Relaxed surfaces of Ca2PbF6 (P-6)

Miller indices refer to the conventional cell with roughly a = 6.2 Å, c = 3.6 Å. A slab's termination, or an adsorbate's site, needn't be the most stable one. Unless it was free, the lattice is the bulk crystal's, which may come from another functional.

A (11-20) slab (8 Ca, 24 F and 4 Pb atoms), relaxed in r2SCAN+rVV10 with the first 14 atoms held:
36
Lattice="3.5058 0 0 0 10.7305 0 0 0 27.2404" pbc="T T F"
F 1.753 5.232 11.409
Ca 1.753 0 11.985
Ca 0 3.577 11.985
Pb 0 7.154 11.985
F 0 1.376 12.696
F 0 9.427 12.82
F 0 5.294 13.535
F 1.753 3.248 13.705
F 1.753 7.616 13.937
F 1.753 10.597 14.507
Pb 0 1.788 15.082
Ca 1.753 5.365 15.082
Ca 0 8.942 15.082
F 0 6.741 15.794
F 1.753 3.322 7.878
F 1.753 7.593 7.973
F 1.753 10.431 8.276
Pb 0 1.83 8.794
Ca 0 8.883 8.834
Ca 1.753 5.386 9.017
F 0 6.639 9.614
F 0 4.062 9.726
F 0 10.696 10.41
F 1.753 8.56 10.7
F 1.753 2.256 10.769
F 0 4.059 15.885
F 0 10.7 16.645
F 1.753 8.575 16.785
F 1.753 2.321 17.071
F 1.753 5.326 17.473
Ca 0 3.526 18.098
Pb 0 7.056 18.175
Ca 1.753 0.011 18.257
F 0 1.468 18.967
F 0 9.412 19.016
F 0 5.14 19.511
